Relaxed structures: P-4m2 AlGaAs2(112) [zincblende (110)] on P42/mnm ZnF2(100)

1 cell of AlGaAs2(112) on 3 of ZnF2(100), with [1-10] along [01-1]; the film is strained by +1.4% and −4.1% in the plane and +0.8% along its normal. The learned potential PET-MAD placed the film on the substrate, for up to three pairs of terminations. DFT then relaxed up to 6 Å on each side of the interface, with the rest of the substrate held and the rest of the film rigid, and the same atoms of each slab alone.

The interface (11 Al, 22 As, 48 F, 11 Ga and 24 Zn atoms), relaxed in r2SCAN+rVV10:
116
Lattice="3.132 4.683 0 -6.264 4.683 0 0 0 53.76" pbc="T T F"
F -0.003 1.724 6.816
F -3.135 6.407 6.816
F -0.003 6.407 6.816
Zn -1.568 2.306 7.79
Zn -4.7 6.989 7.79
Zn -1.568 6.989 7.79
F -3.133 3.37 8.666
F -0.001 3.37 8.666
F -3.133 8.053 8.666
F -4.697 5.656 9.28
F -1.565 5.656 9.28
F 1.568 5.656 9.28
Zn 0.001 0.006 10.165
Zn -3.131 4.689 10.165
Zn 0.001 4.689 10.165
F -4.696 3.748 11.068
F -1.564 3.747 11.068
F 1.568 3.747 11.068
F 0 1.41 11.603
F -3.132 6.093 11.603
F 0 6.093 11.603
Zn -1.566 2.341 12.509
Zn 1.566 2.341 12.509
Zn -1.566 7.024 12.509
F -3.132 3.265 13.433
F 0 3.265 13.433
F -3.132 7.948 13.433
F -4.698 5.606 13.927
F -1.566 5.606 13.927
F 1.566 5.606 13.927
Zn 0 0 14.851
Zn -3.132 4.683 14.851
Zn 0 4.683 14.851
F -4.698 3.76 15.774
F -1.566 3.759 15.774
F 1.566 3.759 15.774
F 0 1.418 16.269
F -3.132 6.101 16.269
F 0 6.101 16.269
Zn -1.566 2.341 17.192
Zn 1.566 2.341 17.192
Zn -1.566 7.024 17.192
F -3.132 3.265 18.116
F 0 3.265 18.116
F -3.132 7.948 18.116
F -4.698 5.606 18.61
F -1.566 5.606 18.61
F 1.566 5.606 18.61
Zn 0 0 19.534
Zn -3.132 4.683 19.534
Zn 0 4.683 19.534
F -4.683 3.733 20.447
F -1.584 3.764 20.443
F 1.565 3.784 20.458
F 0.072 1.47 20.913
F -3.188 6.089 20.912
F -0.009 6.035 21.055
Zn -1.504 2.383 21.797
Zn -1.697 7.049 21.887
Zn -4.691 6.98 21.982
F 0.023 3.381 22.764
F -3.199 7.923 22.775
F -3.179 2.99 22.936
F -1.774 5.412 23.138
F -1.255 1.068 23.231
F -4.686 5.423 23.407
Zn 0.087 5.167 23.626
Zn -3.232 4.418 24.314
Zn 0.044 0.393 24.826
F 1.254 4.277 25.14
F -0.266 6.018 25.392
F -2.59 7.88 25.356
Al -0.04 4.531 26.431
As -2.497 4.454 26.525
As 0.485 2.013 26.55
Ga -3.36 6.733 26.723
Ga -3.303 3.175 28.495
Al -0.132 0.903 28.607
As 0.6 5.54 28.556
As -2.562 7.939 28.649
As -2.564 4.365 30.538
As 0.594 2.067 30.613
Ga -0.162 4.392 30.583
Al -3.27 6.704 30.616
Ga -0.15 0.869 32.604
Al -3.273 3.223 32.599
As 0.58 5.569 32.598
As -2.538 7.894 32.604
As 0.574 2.061 34.615
As -2.544 4.386 34.621
Al -0.147 4.398 34.616
Ga -3.288 6.727 34.621
Al -0.152 0.89 36.633
Ga -3.293 3.219 36.638
As 0.583 5.561 36.638
As -2.564 7.919 36.632
As -2.57 4.411 38.649
Al -3.29 6.748 38.65
As 0.577 2.053 38.655
Ga -0.167 4.394 38.655
Ga -0.173 0.886 40.672
Al -3.296 3.24 40.666
As 0.556 5.586 40.666
As -2.561 7.911 40.672
As 0.545 2.041 42.709
As -2.564 4.384 42.698
Al -0.159 4.391 42.657
Ga -3.31 6.726 42.668
As 0.575 5.579 44.664
As -2.575 7.922 44.683
Al -0.153 0.903 44.8
Ga -3.302 3.245 44.781
Ga -0.427 4.063 46.25
Al -3.548 6.389 46.271
As 0.443 1.932 46.951
As -2.696 4.241 46.96

The strained slab of P-4m2 AlGaAs2(112) [zincblende (110)] alone (11 Al, 22 As and 11 Ga atoms), relaxed in r2SCAN+rVV10:
44
Lattice="3.132 4.683 0 -6.264 4.683 0 0 0 34.56" pbc="T T F"
As -2.683 4.256 6.946
As 0.467 1.93 6.951
Ga -3.524 6.4 7.649
Al -0.409 4.063 7.651
Al -0.146 0.917 9.11
Ga -3.277 3.244 9.127
As 0.579 5.581 9.236
As -2.556 7.934 9.239
As 0.571 2.033 11.204
As -2.567 4.391 11.205
Ga -0.156 4.379 11.255
Al -3.284 6.736 11.252
Ga -0.151 0.882 13.25
Al -3.274 3.236 13.244
As 0.578 5.581 13.244
As -2.539 7.907 13.25
As 0.572 2.073 15.261
As -2.545 4.399 15.267
Al -0.148 4.411 15.261
Ga -3.289 6.74 15.267
Al -0.154 0.903 17.278
Ga -3.295 3.232 17.284
As 0.581 5.574 17.284
As -2.566 7.931 17.277
As 0.576 2.066 19.301
As -2.571 4.424 19.294
Ga -0.168 4.407 19.3
Al -3.292 6.761 19.295
Ga -0.174 0.899 21.317
Al -3.297 3.253 21.312
As 0.555 5.599 21.311
As -2.562 7.924 21.317
As -2.565 4.397 23.343
Al -0.16 4.404 23.303
Ga -3.311 6.739 23.314
As 0.544 2.053 23.354
As 0.574 5.592 25.309
As -2.576 7.935 25.329
Al -0.154 0.916 25.446
Ga -3.303 3.258 25.426
Ga -0.429 4.076 26.895
Al -3.549 6.401 26.917
As 0.441 1.945 27.597
As -2.697 4.253 27.605
